Relaxed point defects in Sc5Sb4Bi (P63/mmc)

Each is one defect in a periodic cell, named by the atoms that it adds and removes. Nearby atoms may have rearranged, and its site needn't be the most stable one. Unless it was free, the lattice is the bulk crystal's, which may come from another functional.

One interstitial H atom (Bi8HSb32Sc40), relaxed in r2SCAN+rVV10 with the lattice free:
81
Lattice="-4.1524 -7.2132 0 -8.3047 0 0 0 0 -34.146" pbc="T T T"
Sb -8.302 -4.82 -32.459
Sb -4.153 -4.82 -32.459
Sb -6.228 -1.215 -32.46
Sb -2.075 -1.215 -32.46
Sc -10.38 -6.027 -30.789
Sc -6.228 -6.028 -30.788
Sc -8.305 -2.42 -30.787
Sc -4.151 -2.42 -30.787
Sb -10.38 -3.625 -29.083
Sb -6.228 -3.625 -29.083
Sb -8.303 -0.018 -29.083
Sb -4.152 -0.018 -29.083
Sc -8.304 -4.829 -27.435
Sc -4.152 -4.829 -27.435
Sc -6.228 -1.223 -27.436
Sc -2.075 -1.223 -27.436
Bi -10.38 -6.035 -25.615
Bi -6.228 -6.034 -25.615
Bi -8.305 -2.427 -25.615
Bi -4.151 -2.427 -25.615
Sc -8.304 -4.829 -23.794
Sc -4.152 -4.829 -23.794
Sc -6.228 -1.223 -23.794
Sc -2.075 -1.223 -23.793
Sb -10.38 -3.625 -22.146
Sb -6.228 -3.625 -22.146
Sb -8.303 -0.018 -22.146
Sb -4.152 -0.018 -22.146
Sc -10.38 -6.027 -20.441
Sc -6.228 -6.028 -20.441
Sc -8.305 -2.42 -20.442
Sc -4.151 -2.42 -20.442
Sb -8.302 -4.82 -18.77
Sb -4.153 -4.82 -18.77
Sb -6.228 -1.215 -18.769
Sb -2.075 -1.215 -18.769
Sc -10.38 -3.62 -17.085
Sc -6.228 -3.617 -17.08
Sc -8.303 -0.007 -17.085
Sc -4.152 -0.007 -17.085
Sb -10.38 -6.018 -15.395
Sb -6.228 -6.019 -15.394
Sb -8.311 -2.408 -15.399
Sb -4.145 -2.408 -15.399
Sc -8.304 -4.802 -13.731
Sc -4.152 -4.802 -13.731
Sc -6.228 -1.218 -13.737
Sc -2.075 -1.205 -13.716
Sb -12.432 -7.205 -12.038
Sb -8.328 -7.205 -12.038
Sb -10.38 -3.614 -12.001
Sb -6.228 -3.613 -12.022
Sc -6.228 -6.068 -10.429
Sc -8.302 -2.371 -10.389
Sc -4.153 -2.371 -10.389
Sc -10.38 -6.012 -10.343
H -10.38 -5.144 -8.542
Bi -8.131 -4.739 -8.542
Bi -4.325 -4.739 -8.542
Bi -6.228 -1.196 -8.542
Bi -2.075 -1.216 -8.542
Sc -6.228 -6.068 -6.654
Sc -10.38 -6.012 -6.74
Sc -8.302 -2.371 -6.694
Sc -4.153 -2.371 -6.694
Sb -10.38 -3.614 -5.082
Sb -6.228 -3.613 -5.061
Sb -12.432 -7.205 -5.046
Sb -8.328 -7.205 -5.046
Sc -8.304 -4.802 -3.352
Sc -4.152 -4.802 -3.352
Sc -2.075 -1.205 -3.367
Sc -6.228 -1.218 -3.346
Sb -10.38 -6.018 -1.688
Sb -6.228 -6.019 -1.689
Sb -8.311 -2.408 -1.684
Sb -4.145 -2.408 -1.684
Sc -10.38 -3.62 0.001
Sc -6.228 -3.617 -0.003
Sc -8.303 -0.007 0.002
Sc -4.152 -0.007 0.002
